Relaxed surfaces of Mo2Si (I4/mcm)

Miller indices refer to the conventional cell with roughly a = 6.0 Å, c = 5.0 Å. A slab's termination, or an adsorbate's site, needn't be the most stable one. Unless it was free, the lattice is the bulk crystal's, which may come from another functional.

A (101) slab (12 Mo and 6 Si atoms), relaxed in RPBE:
18
Lattice="4.9053 0 0 -1.2582 4.7412 0 0 0 24.8427" pbc="T T F"
Si -0.618 4.131 7.387
Mo 0.45 1.855 7.572
Mo 3.149 0.242 8.105
Mo 3.065 2.581 9.196
Si 0.61 3.359 9.55
Mo 0.579 0.765 9.866
Mo 3.181 0.14 11.114
Si 1.864 2.32 11.471
Mo -0.581 3.02 11.8
Mo 0.709 0.655 13.043
Si 3.169 1.355 13.372
Mo 1.852 3.536 13.729
Mo -0.452 2.91 14.977
Si 4.422 0.316 15.293
Mo 1.967 1.094 15.647
Mo 1.884 3.434 16.738
Mo -0.323 1.82 17.27
Si -0.513 4.285 17.456

A (101) slab with H added as an adsorbate (1 H, 36 Mo and 18 Si atoms), relaxed in RPBE with the first 27 atoms held:
55
Lattice="-6.1634 4.7412 0 -2.3889 -9.4823 0 0 0 24.8427" pbc="T T F"
Si -3.007 -5.351 6.137
Si -4.265 -0.61 6.137
Si -5.523 4.131 6.137
Mo -1.939 -7.627 6.322
Mo -3.197 -2.886 6.322
Mo -4.455 1.855 6.322
Mo -5.403 -4.499 6.855
Mo -6.661 0.242 6.855
Mo -1.756 0.242 6.855
Mo -4.229 -6.901 7.946
Mo -5.487 -2.16 7.946
Mo -0.582 -2.16 7.946
Si -6.684 -6.124 8.3
Si -1.779 -6.124 8.3
Si -3.037 -1.382 8.3
Mo -7.973 -3.976 8.616
Mo -3.068 -3.976 8.616
Mo -4.326 0.765 8.616
Mo -5.372 -4.601 9.864
Mo -6.63 0.14 9.864
Mo -1.725 0.14 9.864
Si -6.688 -2.421 10.221
Si -1.783 -2.421 10.221
Si -3.041 2.32 10.221
Mo -2.97 -6.462 10.55
Mo -4.228 -1.721 10.55
Mo -5.486 3.02 10.55
Mo -7.844 -4.093 11.794
Mo -2.943 -4.086 11.795
Mo -4.2 0.653 11.8
Si -4.126 -8.126 12.116
Si -5.387 -3.381 12.122
Si -6.641 1.354 12.125
Mo -5.445 -5.942 12.456
Mo -6.699 -1.201 12.488
Mo -1.793 -1.21 12.475
Mo -2.849 -6.573 13.735
Mo -4.106 -1.82 13.729
Mo -5.355 2.922 13.717
Si -4.145 -4.432 14.041
Si -0.478 0.324 14.03
Si -5.404 0.341 14.078
Mo -6.579 -3.651 14.404
Mo -1.701 -3.652 14.382
Mo -2.937 1.056 14.375
Mo -6.667 -1.323 15.499
Mo -1.777 -1.298 15.465
Mo -5.416 -6.091 15.563
Mo -2.721 -7.65 16.023
Mo -3.999 -2.939 16.021
Si -7.848 -5.184 16.141
Mo -5.063 1.845 16.098
Si -2.881 -5.183 16.2
Si -4.153 -0.49 16.216
H -3.539 2.392 17.093

A (101) slab with H added as an adsorbate (1 H, 36 Mo and 18 Si atoms), relaxed in RPBE with the first 27 atoms held:
55
Lattice="-6.1634 4.7412 0 -2.3889 -9.4823 0 0 0 24.8427" pbc="T T F"
Si -3.007 -5.351 6.137
Si -4.265 -0.61 6.137
Si -5.523 4.131 6.137
Mo -1.939 -7.627 6.322
Mo -3.197 -2.886 6.322
Mo -4.455 1.855 6.322
Mo -5.403 -4.499 6.855
Mo -6.661 0.242 6.855
Mo -1.756 0.242 6.855
Mo -4.229 -6.901 7.946
Mo -5.487 -2.16 7.946
Mo -0.582 -2.16 7.946
Si -6.684 -6.124 8.3
Si -1.779 -6.124 8.3
Si -3.037 -1.382 8.3
Mo -7.973 -3.976 8.616
Mo -3.068 -3.976 8.616
Mo -4.326 0.765 8.616
Mo -5.372 -4.601 9.864
Mo -6.63 0.14 9.864
Mo -1.725 0.14 9.864
Si -6.688 -2.421 10.221
Si -1.783 -2.421 10.221
Si -3.041 2.32 10.221
Mo -2.97 -6.462 10.55
Mo -4.228 -1.721 10.55
Mo -5.486 3.02 10.55
Mo -7.845 -4.084 11.788
Mo -2.947 -4.084 11.79
Mo -4.197 0.65 11.784
Si -4.129 -8.123 12.121
Si -5.394 -3.385 12.129
Si -6.645 1.358 12.12
Mo -5.442 -5.947 12.478
Mo -6.707 -1.205 12.476
Mo -1.806 -1.2 12.476
Mo -2.832 -6.578 13.735
Mo -4.111 -1.833 13.73
Mo -5.36 2.918 13.722
Si -4.122 -4.435 14.044
Si -5.392 0.322 14.03
Si -0.47 0.318 14.028
Mo -6.578 -3.66 14.421
Mo -1.687 -3.621 14.388
Mo -2.938 1.093 14.401
Mo -5.418 -6.054 15.5
Mo -6.632 -1.283 15.507
Mo -1.756 -1.293 15.48
Mo -2.818 -7.695 16.01
Mo -4.001 -2.934 16.023
Mo -5.206 1.811 16.017
Si -7.847 -5.213 16.202
Si -2.861 -5.203 16.191
H -5.988 -2.919 16.229
Si -4.127 -0.456 16.216

A (101) slab with H added as an adsorbate (1 H, 36 Mo and 18 Si atoms), relaxed in RPBE with the first 27 atoms held:
55
Lattice="-6.1634 4.7412 0 -2.3889 -9.4823 0 0 0 24.8427" pbc="T T F"
Si -3.007 -5.351 6.137
Si -4.265 -0.61 6.137
Si -5.523 4.131 6.137
Mo -1.939 -7.627 6.322
Mo -3.197 -2.886 6.322
Mo -4.455 1.855 6.322
Mo -5.403 -4.499 6.855
Mo -6.661 0.242 6.855
Mo -1.756 0.242 6.855
Mo -4.229 -6.901 7.946
Mo -5.487 -2.16 7.946
Mo -0.582 -2.16 7.946
Si -6.684 -6.124 8.3
Si -1.779 -6.124 8.3
Si -3.037 -1.382 8.3
Mo -7.973 -3.976 8.616
Mo -3.068 -3.976 8.616
Mo -4.326 0.765 8.616
Mo -5.372 -4.601 9.864
Mo -6.63 0.14 9.864
Mo -1.725 0.14 9.864
Si -6.688 -2.421 10.221
Si -1.783 -2.421 10.221
Si -3.041 2.32 10.221
Mo -2.97 -6.462 10.55
Mo -4.228 -1.721 10.55
Mo -5.486 3.02 10.55
Mo -7.848 -4.088 11.783
Mo -2.938 -4.088 11.809
Mo -4.204 0.653 11.792
Si -4.126 -8.12 12.127
Si -5.38 -3.384 12.12
Si -6.65 1.356 12.127
Mo -5.444 -5.946 12.48
Mo -6.683 -1.197 12.461
Mo -1.797 -1.203 12.48
Mo -2.822 -6.554 13.72
Mo -4.1 -1.826 13.737
Mo -5.368 2.908 13.712
Si -0.472 0.33 14.04
Si -4.142 -4.426 14.052
Si -5.393 0.32 14.054
Mo -1.683 -3.67 14.42
Mo -6.59 -3.634 14.367
Mo -2.945 1.099 14.398
Mo -5.424 -6.049 15.503
Mo -6.678 -1.319 15.493
Mo -1.751 -1.285 15.485
Mo -3.905 -2.917 16.025
Mo -5.212 1.86 16.036
Mo -2.861 -7.722 16.08
Si -2.908 -5.243 16.195
Si -7.805 -5.145 16.204
Si -4.169 -0.444 16.208
H -7.906 -3.766 17.314

A (101) slab with OH added as an adsorbate (1 H, 36 Mo, 1 O and 18 Si atoms), relaxed in RPBE with the first 27 atoms held:
56
Lattice="-6.1634 4.7412 0 -2.3889 -9.4823 0 0 0 24.8427" pbc="T T F"
Si -3.007 -5.351 6.137
Si -4.265 -0.61 6.137
Si -5.523 4.131 6.137
Mo -1.939 -7.627 6.322
Mo -3.197 -2.886 6.322
Mo -4.455 1.855 6.322
Mo -5.403 -4.499 6.855
Mo -6.661 0.242 6.855
Mo -1.756 0.242 6.855
Mo -4.229 -6.901 7.946
Mo -5.487 -2.16 7.946
Mo -0.582 -2.16 7.946
Si -6.684 -6.124 8.3
Si -1.779 -6.124 8.3
Si -3.037 -1.382 8.3
Mo -7.973 -3.976 8.616
Mo -3.068 -3.976 8.616
Mo -4.326 0.765 8.616
Mo -5.372 -4.601 9.864
Mo -6.63 0.14 9.864
Mo -1.725 0.14 9.864
Si -6.688 -2.421 10.221
Si -1.783 -2.421 10.221
Si -3.041 2.32 10.221
Mo -2.97 -6.462 10.55
Mo -4.228 -1.721 10.55
Mo -5.486 3.02 10.55
Mo -7.843 -4.087 11.791
Mo -2.943 -4.086 11.79
Mo -4.205 0.658 11.813
Si -4.123 -8.122 12.116
Si -5.38 -3.376 12.118
Si -6.644 1.359 12.133
Mo -5.434 -5.944 12.487
Mo -6.708 -1.2 12.466
Mo -1.811 -1.207 12.478
Mo -2.834 -6.562 13.741
Mo -4.099 -1.829 13.741
Mo -5.356 2.906 13.734
Si -0.495 0.307 14.036
Si -4.124 -4.399 14.054
Si -5.434 0.284 14.09
Mo -6.622 -3.637 14.343
Mo -1.687 -3.642 14.399
Mo -2.949 1.122 14.374
Mo -5.429 -6.012 15.478
Mo -1.738 -1.337 15.476
Mo -6.598 -1.403 15.647
Mo -2.864 -7.68 16.007
Mo -5.192 1.829 16.028
Mo -4.248 -2.948 16.081
Si -7.841 -5.172 16.206
Si -2.896 -5.17 16.161
Si -4.016 -0.42 16.176
O -5.841 -2.494 17.415
H -6.413 -3.262 17.611

A (101) slab with OH added as an adsorbate (1 H, 36 Mo, 1 O and 18 Si atoms), relaxed in RPBE with the first 27 atoms held:
56
Lattice="-6.1634 4.7412 0 -2.3889 -9.4823 0 0 0 24.8427" pbc="T T F"
Si -3.007 -5.351 6.137
Si -4.265 -0.61 6.137
Si -5.523 4.131 6.137
Mo -1.939 -7.627 6.322
Mo -3.197 -2.886 6.322
Mo -4.455 1.855 6.322
Mo -5.403 -4.499 6.855
Mo -6.661 0.242 6.855
Mo -1.756 0.242 6.855
Mo -4.229 -6.901 7.946
Mo -5.487 -2.16 7.946
Mo -0.582 -2.16 7.946
Si -6.684 -6.124 8.3
Si -1.779 -6.124 8.3
Si -3.037 -1.382 8.3
Mo -7.973 -3.976 8.616
Mo -3.068 -3.976 8.616
Mo -4.326 0.765 8.616
Mo -5.372 -4.601 9.864
Mo -6.63 0.14 9.864
Mo -1.725 0.14 9.864
Si -6.688 -2.421 10.221
Si -1.783 -2.421 10.221
Si -3.041 2.32 10.221
Mo -2.97 -6.462 10.55
Mo -4.228 -1.721 10.55
Mo -5.486 3.02 10.55
Mo -7.841 -4.09 11.79
Mo -2.944 -4.089 11.778
Mo -4.201 0.649 11.802
Si -4.125 -8.129 12.118
Si -5.386 -3.379 12.128
Si -6.652 1.358 12.13
Mo -5.432 -5.942 12.488
Mo -6.706 -1.204 12.478
Mo -1.798 -1.207 12.481
Mo -2.849 -6.565 13.717
Mo -4.093 -1.81 13.711
Mo -5.351 2.907 13.733
Si -5.404 0.316 14.04
Si -0.47 0.317 14.034
Si -4.122 -4.382 14.055
Mo -6.575 -3.648 14.416
Mo -1.705 -3.637 14.418
Mo -2.936 1.09 14.39
Mo -5.407 -6.045 15.479
Mo -6.673 -1.307 15.486
Mo -1.765 -1.314 15.472
Mo -2.748 -7.689 16.013
Mo -5.194 1.819 16.016
Si -4.152 -0.493 16.116
Si -7.82 -5.201 16.208
Si -2.897 -5.233 16.151
Mo -4.057 -2.982 16.213
O -4.34 -2.997 18.134
H -4.619 -2.216 18.636

A (211) slab (16 Mo and 8 Si atoms), relaxed in RPBE:
24
Lattice="4.9053 0 0 -1.1307 7.6934 0 0 0 22.8238" pbc="T T F"
Si 1.961 5.123 7.26
Mo 0.694 0.741 7.727
Mo 3.006 2.813 8.028
Mo -0.547 5.653 7.969
Si 0.553 3.315 8.122
Mo 1.767 7.474 8.307
Si 4.312 1.471 9.703
Mo 1.898 4.885 9.872
Mo -0.562 6.883 10.171
Mo 1.823 1.901 10.254
Mo 4.276 3.836 10.565
Si 1.88 7.327 10.809
Si 0.636 5.553 12.015
Mo 4.277 1.351 12.259
Mo 1.824 3.286 12.57
Mo 3.078 5.997 12.653
Mo 1.749 0.302 12.952
Si 4.24 3.716 13.121
Mo 0.749 5.406 14.517
Si 3.094 1.872 14.702
Mo 0.641 2.374 14.795
Mo 3.063 7.228 14.855
Mo 2.953 4.446 15.097
Si 1.686 0.063 15.564

A (211) slab with H added as an adsorbate (1 H, 32 Mo and 16 Si atoms), relaxed in RPBE with the first 24 atoms held:
49
Lattice="3.7745 7.6934 0 -6.036 7.6934 0 0 0 22.8238" pbc="T T F"
Si -2.944 5.123 6.01
Si 1.961 5.123 6.01
Mo -5.342 8.434 6.477
Mo -0.437 8.434 6.477
Mo -0.547 5.653 6.719
Mo -1.678 13.346 6.719
Mo -1.899 2.813 6.778
Mo -3.03 10.507 6.778
Si 0.553 3.315 6.872
Si -0.578 11.008 6.872
Mo -3.138 7.474 7.057
Mo 1.767 7.474 7.057
Si -0.593 1.471 8.453
Si -1.724 9.164 8.453
Mo -3.007 4.885 8.622
Mo 1.898 4.885 8.622
Mo -0.562 6.883 8.921
Mo -1.692 14.577 8.921
Mo -4.213 9.594 9.004
Mo 0.692 9.594 9.004
Mo -0.63 3.836 9.315
Mo -1.76 11.529 9.315
Si -3.025 7.327 9.559
Si 1.88 7.327 9.559
Si -4.272 5.557 10.757
Si 0.636 5.552 10.768
Mo -0.629 1.353 11.005
Mo -1.752 9.039 11.008
Mo -4.212 10.976 11.321
Mo 0.699 10.98 11.328
Mo -1.828 5.992 11.398
Mo -2.964 13.687 11.419
Mo -4.288 8 11.699
Mo 0.62 7.993 11.711
Si -0.656 3.722 11.883
Si -1.789 11.407 11.857
Mo -4.17 5.423 13.254
Mo 0.706 5.45 13.285
Si -2.933 9.557 13.438
Si 1.972 9.582 13.456
Mo 0.659 2.388 13.566
Mo -1.826 7.248 13.59
Mo 3.072 7.257 13.585
Mo -0.489 10.085 13.553
Mo -1.973 4.456 13.848
Mo -3.042 12.091 13.852
Si -4.339 7.76 14.31
Si 0.563 7.785 14.323
H 1.186 4.109 14.598

A (211) slab with H added as an adsorbate (1 H, 32 Mo and 16 Si atoms), relaxed in RPBE with the first 24 atoms held:
49
Lattice="3.7745 7.6934 0 -6.036 7.6934 0 0 0 22.8238" pbc="T T F"
Si -2.944 5.123 6.01
Si 1.961 5.123 6.01
Mo -5.342 8.434 6.477
Mo -0.437 8.434 6.477
Mo -0.547 5.653 6.719
Mo -1.678 13.346 6.719
Mo -1.899 2.813 6.778
Mo -3.03 10.507 6.778
Si 0.553 3.315 6.872
Si -0.578 11.008 6.872
Mo -3.138 7.474 7.057
Mo 1.767 7.474 7.057
Si -0.593 1.471 8.453
Si -1.724 9.164 8.453
Mo -3.007 4.885 8.622
Mo 1.898 4.885 8.622
Mo -0.562 6.883 8.921
Mo -1.692 14.577 8.921
Mo -4.213 9.594 9.004
Mo 0.692 9.594 9.004
Mo -0.63 3.836 9.315
Mo -1.76 11.529 9.315
Si -3.025 7.327 9.559
Si 1.88 7.327 9.559
Si -4.273 5.553 10.777
Si 0.633 5.559 10.759
Mo -0.624 1.351 11.006
Mo -1.742 9.048 10.998
Mo -4.213 10.989 11.3
Mo 0.696 10.979 11.319
Mo -1.83 5.991 11.399
Mo -2.964 13.698 11.414
Mo -4.289 7.989 11.7
Mo 0.625 8.009 11.703
Si -0.658 3.718 11.872
Si -1.795 11.424 11.88
Mo -4.177 5.426 13.309
Mo 0.739 5.429 13.254
Si -2.91 9.558 13.387
Mo 0.659 2.376 13.54
Si 1.978 9.57 13.462
Mo -0.464 10.079 13.538
Mo -1.82 7.234 13.604
Mo 3.093 7.25 13.614
Mo -1.96 4.46 13.842
Mo -3.158 12.056 13.849
Si -4.291 7.816 14.309
Si 0.574 7.763 14.32
H -2.02 13.409 14.554

A (211) slab with OH added as an adsorbate (1 H, 32 Mo, 1 O and 16 Si atoms), relaxed in RPBE with the first 24 atoms held:
50
Lattice="3.7745 7.6934 0 -6.036 7.6934 0 0 0 22.8238" pbc="T T F"
Si -2.944 5.123 6.01
Si 1.961 5.123 6.01
Mo -5.342 8.434 6.477
Mo -0.437 8.434 6.477
Mo -0.547 5.653 6.719
Mo -1.678 13.346 6.719
Mo -1.899 2.813 6.778
Mo -3.03 10.507 6.778
Si 0.553 3.315 6.872
Si -0.578 11.008 6.872
Mo -3.138 7.474 7.057
Mo 1.767 7.474 7.057
Si -0.593 1.471 8.453
Si -1.724 9.164 8.453
Mo -3.007 4.885 8.622
Mo 1.898 4.885 8.622
Mo -0.562 6.883 8.921
Mo -1.692 14.577 8.921
Mo -4.213 9.594 9.004
Mo 0.692 9.594 9.004
Mo -0.63 3.836 9.315
Mo -1.76 11.529 9.315
Si -3.025 7.327 9.559
Si 1.88 7.327 9.559
Si -4.275 5.555 10.755
Si 0.633 5.553 10.766
Mo -0.631 1.354 11.005
Mo -1.742 9.04 10.997
Mo -4.218 10.973 11.321
Mo 0.697 10.982 11.322
Mo -1.826 5.994 11.413
Mo -2.97 13.684 11.423
Mo -4.298 7.992 11.691
Mo 0.621 7.983 11.728
Si -1.794 11.413 11.845
Si -0.659 3.725 11.889
Mo -4.222 5.434 13.255
Mo 0.707 5.475 13.279
Si -2.924 9.534 13.369
Si 1.979 9.61 13.454
Mo 0.685 2.439 13.597
Mo -1.82 7.247 13.596
Mo 3.083 7.31 13.571
Mo -0.502 10.11 13.554
Mo -2.02 4.476 13.838
Mo -3.035 12.057 13.873
Si -4.339 7.781 14.319
Si 0.567 7.822 14.338
O 1.157 4.125 15.019
H 0.956 4.4 15.929

A (211) slab with OH added as an adsorbate (1 H, 32 Mo, 1 O and 16 Si atoms), relaxed in RPBE with the first 24 atoms held:
50
Lattice="3.7745 7.6934 0 -6.036 7.6934 0 0 0 22.8238" pbc="T T F"
Si -2.944 5.123 6.01
Si 1.961 5.123 6.01
Mo -5.342 8.434 6.477
Mo -0.437 8.434 6.477
Mo -0.547 5.653 6.719
Mo -1.678 13.346 6.719
Mo -1.899 2.813 6.778
Mo -3.03 10.507 6.778
Si 0.553 3.315 6.872
Si -0.578 11.008 6.872
Mo -3.138 7.474 7.057
Mo 1.767 7.474 7.057
Si -0.593 1.471 8.453
Si -1.724 9.164 8.453
Mo -3.007 4.885 8.622
Mo 1.898 4.885 8.622
Mo -0.562 6.883 8.921
Mo -1.692 14.577 8.921
Mo -4.213 9.594 9.004
Mo 0.692 9.594 9.004
Mo -0.63 3.836 9.315
Mo -1.76 11.529 9.315
Si -3.025 7.327 9.559
Si 1.88 7.327 9.559
Si -4.275 5.551 10.76
Si 0.645 5.553 10.752
Mo -0.627 1.355 11
Mo -1.74 9.069 11.001
Mo -4.197 10.974 11.283
Mo 0.694 10.975 11.313
Mo -1.832 5.995 11.397
Mo -2.958 13.698 11.433
Mo -4.292 7.999 11.694
Mo 0.635 7.998 11.71
Si -0.658 3.716 11.857
Si -1.812 11.444 11.93
Mo -4.08 5.415 13.241
Mo 0.752 5.412 13.224
Si -2.902 9.595 13.387
Mo 0.666 2.375 13.52
Si 1.993 9.544 13.467
Mo -0.438 10.083 13.537
Mo -1.821 7.246 13.599
Mo 3.09 7.24 13.703
Mo -1.918 4.441 13.847
Mo -3.172 12.145 13.98
Si -4.282 7.803 14.294
Si 0.559 7.754 14.326
O -2.814 13.519 15.464
H -1.921 13.513 15.857

A (211) slab with OH added as an adsorbate (1 H, 32 Mo, 1 O and 16 Si atoms), relaxed in RPBE with the first 24 atoms held:
50
Lattice="3.7745 7.6934 0 -6.036 7.6934 0 0 0 22.8238" pbc="T T F"
Si -2.944 5.123 6.01
Si 1.961 5.123 6.01
Mo -5.342 8.434 6.477
Mo -0.437 8.434 6.477
Mo -0.547 5.653 6.719
Mo -1.678 13.346 6.719
Mo -1.899 2.813 6.778
Mo -3.03 10.507 6.778
Si 0.553 3.315 6.872
Si -0.578 11.008 6.872
Mo -3.138 7.474 7.057
Mo 1.767 7.474 7.057
Si -0.593 1.471 8.453
Si -1.724 9.164 8.453
Mo -3.007 4.885 8.622
Mo 1.898 4.885 8.622
Mo -0.562 6.883 8.921
Mo -1.692 14.577 8.921
Mo -4.213 9.594 9.004
Mo 0.692 9.594 9.004
Mo -0.63 3.836 9.315
Mo -1.76 11.529 9.315
Si -3.025 7.327 9.559
Si 1.88 7.327 9.559
Si -4.268 5.537 10.763
Si 0.645 5.549 10.776
Mo -0.63 1.348 11.013
Mo -1.748 9.065 10.998
Mo -4.194 10.968 11.292
Mo 0.689 10.964 11.33
Mo -1.833 5.993 11.398
Mo -2.949 13.692 11.382
Mo -4.291 7.979 11.687
Mo 0.615 8.005 11.698
Si -0.652 3.728 11.868
Si -1.822 11.436 11.932
Mo -4.155 5.412 13.257
Mo 0.807 5.414 13.27
Si -2.922 9.547 13.352
Mo 0.663 2.388 13.53
Si 1.981 9.574 13.465
Mo -1.846 7.218 13.609
Mo 3.078 7.276 13.552
Mo -0.463 10.064 13.551
Mo -1.946 4.467 13.84
Mo -3.169 12.043 14.111
Si -4.347 7.778 14.305
Si 0.559 7.761 14.306
O -2.996 12.102 16.019
H 2.367 4.887 16.534

A (112) slab (16 Mo and 8 Si atoms), relaxed in RPBE:
24
Lattice="4.9053 0 0 0 8.4593 0 0 0 22.3552" pbc="T T F"
Mo 0.564 2.115 7.619
Si 1.982 4.251 7.712
Si 1.982 8.438 7.712
Mo 4.454 4.914 8.165
Mo 4.454 7.775 8.165
Mo 3.183 2.115 8.713
Mo 1.745 6.344 9.264
Mo 0.66 0.762 10.052
Mo 0.66 3.467 10.052
Si 3.055 4.28 10.114
Si 3.055 8.409 10.114
Mo 4.404 6.344 10.799
Mo 3.145 2.115 11.556
Si 4.494 0.05 12.241
Si 4.494 4.179 12.241
Mo 1.984 4.992 12.303
Mo 1.984 7.697 12.303
Mo 0.898 2.115 13.092
Mo 4.366 6.344 13.643
Mo 3.095 0.684 14.19
Mo 3.095 3.545 14.19
Si 0.662 0.021 14.643
Si 0.662 4.209 14.643
Mo 2.08 6.344 14.736

A (112) slab with H added as an adsorbate (1 H, 32 Mo and 16 Si atoms), relaxed in RPBE with the first 24 atoms held:
49
Lattice="4.9053 8.4593 0 -4.9053 8.4593 0 0 0 22.3552" pbc="T T F"
Mo 0.564 2.115 6.369
Mo 0.564 10.574 6.369
Si 1.982 4.251 6.462
Si -2.923 8.438 6.462
Si 1.982 8.438 6.462
Si 1.982 12.71 6.462
Mo -0.451 4.914 6.915
Mo -0.451 7.775 6.915
Mo 4.454 7.775 6.915
Mo -0.451 13.373 6.915
Mo -1.722 10.574 7.463
Mo 3.183 10.574 7.463
Mo -3.16 6.344 8.014
Mo 1.745 6.344 8.014
Mo 0.66 3.467 8.802
Mo -4.245 9.222 8.802
Mo 0.66 9.222 8.802
Mo 0.66 11.926 8.802
Si -1.85 4.28 8.864
Si -1.85 8.409 8.864
Si 3.055 8.409 8.864
Si -1.85 12.739 8.864
Mo -0.502 6.344 9.549
Mo -0.502 14.804 9.549
Mo -1.767 10.574 10.324
Mo 3.143 10.574 10.295
Si -0.423 4.194 10.983
Mo 1.959 5.016 11.027
Mo -2.947 7.673 11.027
Si -0.424 8.519 11.005
Si 4.482 8.495 10.983
Si -0.424 12.629 11.005
Mo 1.981 7.7 11.054
Mo 1.981 13.448 11.054
Mo 0.861 2.115 11.753
Mo 0.926 10.574 11.841
Mo -0.544 6.362 12.387
Mo -0.544 14.787 12.387
Mo -1.799 3.54 12.943
Mo 3.106 9.148 12.943
Mo -1.766 9.136 13.006
Mo -1.766 12.012 13.006
Si 0.682 4.182 13.359
Si -4.223 8.507 13.359
Si 0.688 8.471 13.41
Si 0.688 12.676 13.41
Mo 2.094 6.316 13.484
Mo -2.811 6.372 13.484
H -1.88 10.574 14.212

A (112) slab with H added as an adsorbate (1 H, 32 Mo and 16 Si atoms), relaxed in RPBE with the first 24 atoms held:
49
Lattice="4.9053 8.4593 0 -4.9053 8.4593 0 0 0 22.3552" pbc="T T F"
Mo 0.564 2.115 6.369
Mo 0.564 10.574 6.369
Si 1.982 4.251 6.462
Si -2.923 8.438 6.462
Si 1.982 8.438 6.462
Si 1.982 12.71 6.462
Mo -0.451 4.914 6.915
Mo -0.451 7.775 6.915
Mo 4.454 7.775 6.915
Mo -0.451 13.373 6.915
Mo -1.722 10.574 7.463
Mo 3.183 10.574 7.463
Mo -3.16 6.344 8.014
Mo 1.745 6.344 8.014
Mo 0.66 3.467 8.802
Mo -4.245 9.222 8.802
Mo 0.66 9.222 8.802
Mo 0.66 11.926 8.802
Si -1.85 4.28 8.864
Si -1.85 8.409 8.864
Si 3.055 8.409 8.864
Si -1.85 12.739 8.864
Mo -0.502 6.344 9.549
Mo -0.502 14.804 9.549
Mo -1.767 10.576 10.302
Mo 3.145 10.57 10.301
Si -0.429 4.161 11.018
Mo 1.974 4.986 11.045
Mo -2.921 7.718 11.039
Si -0.406 8.509 10.986
Si 4.503 8.515 10.998
Si -0.415 12.637 10.975
Mo 1.992 7.704 11.061
Mo 1.981 13.478 11.053
Mo 0.91 10.569 11.816
Mo 0.893 2.108 11.883
Mo -0.5 6.346 12.371
Mo -0.528 14.799 12.382
Mo -1.827 9.122 12.925
Mo 3.107 9.134 12.948
Mo -1.824 11.973 12.916
Mo -1.79 3.713 13.082
Si 0.595 12.64 13.335
Si 0.695 4.214 13.416
Si -4.224 8.411 13.407
Si 0.663 8.501 13.38
Mo 2.082 6.361 13.465
Mo -2.79 6.209 13.563
H -1.898 4.848 14.592

A (112) slab with H added as an adsorbate (1 H, 32 Mo and 16 Si atoms), relaxed in RPBE with the first 24 atoms held:
49
Lattice="4.9053 8.4593 0 -4.9053 8.4593 0 0 0 22.3552" pbc="T T F"
Mo 0.564 2.115 6.369
Mo 0.564 10.574 6.369
Si 1.982 4.251 6.462
Si -2.923 8.438 6.462
Si 1.982 8.438 6.462
Si 1.982 12.71 6.462
Mo -0.451 4.914 6.915
Mo -0.451 7.775 6.915
Mo 4.454 7.775 6.915
Mo -0.451 13.373 6.915
Mo -1.722 10.574 7.463
Mo 3.183 10.574 7.463
Mo -3.16 6.344 8.014
Mo 1.745 6.344 8.014
Mo 0.66 3.467 8.802
Mo -4.245 9.222 8.802
Mo 0.66 9.222 8.802
Mo 0.66 11.926 8.802
Si -1.85 4.28 8.864
Si -1.85 8.409 8.864
Si 3.055 8.409 8.864
Si -1.85 12.739 8.864
Mo -0.502 6.344 9.549
Mo -0.502 14.804 9.549
Mo -1.747 10.57 10.298
Mo 3.133 10.577 10.31
Si -0.42 4.175 10.996
Mo -2.922 7.706 11.037
Si -0.409 8.507 10.991
Si 4.484 8.516 11.003
Si -0.412 12.637 10.986
Mo 1.982 4.974 11.051
Mo 1.977 7.67 11.059
Mo 1.976 13.462 11.059
Mo 0.912 2.11 11.835
Mo 0.893 10.579 11.834
Mo -0.542 6.354 12.397
Mo -0.522 14.807 12.365
Mo -1.853 9.134 12.941
Mo -1.82 12.008 12.935
Mo -1.81 3.583 12.969
Mo 3.121 9.218 12.981
Si 0.659 4.211 13.399
Si -4.297 8.493 13.437
Si 0.681 8.493 13.365
Si 0.65 12.67 13.395
Mo -2.85 6.362 13.485
Mo 2.084 6.355 13.462
H 4.229 9.068 14.485

A (112) slab with OH added as an adsorbate (1 H, 32 Mo, 1 O and 16 Si atoms), relaxed in RPBE with the first 24 atoms held:
50
Lattice="4.9053 8.4593 0 -4.9053 8.4593 0 0 0 22.3552" pbc="T T F"
Mo 0.564 2.115 6.369
Mo 0.564 10.574 6.369
Si 1.982 4.251 6.462
Si -2.923 8.438 6.462
Si 1.982 8.438 6.462
Si 1.982 12.71 6.462
Mo -0.451 4.914 6.915
Mo -0.451 7.775 6.915
Mo 4.454 7.775 6.915
Mo -0.451 13.373 6.915
Mo -1.722 10.574 7.463
Mo 3.183 10.574 7.463
Mo -3.16 6.344 8.014
Mo 1.745 6.344 8.014
Mo 0.66 3.467 8.802
Mo -4.245 9.222 8.802
Mo 0.66 9.222 8.802
Mo 0.66 11.926 8.802
Si -1.85 4.28 8.864
Si -1.85 8.409 8.864
Si 3.055 8.409 8.864
Si -1.85 12.739 8.864
Mo -0.502 6.344 9.549
Mo -0.502 14.804 9.549
Mo -1.768 10.574 10.339
Mo 3.143 10.574 10.293
Si -0.424 4.204 10.978
Mo 1.966 5.011 11.036
Mo -2.939 7.679 11.036
Si -0.429 8.522 11.007
Si 4.482 8.485 10.978
Si -0.429 12.626 11.007
Mo 1.98 7.699 11.052
Mo 1.98 13.449 11.052
Mo 0.837 2.115 11.741
Mo 0.929 10.574 11.855
Mo -0.549 6.372 12.39
Mo -0.548 14.777 12.39
Mo -1.796 3.536 12.934
Mo 3.109 9.153 12.934
Mo -1.757 9.141 13.044
Mo -1.757 12.007 13.043
Si 0.677 4.194 13.335
Si -4.228 8.495 13.335
Si 0.703 8.459 13.396
Si 0.703 12.689 13.396
Mo 2.1 6.313 13.484
Mo -2.805 6.376 13.485
O -1.88 10.575 14.635
H -2.768 10.575 15.027
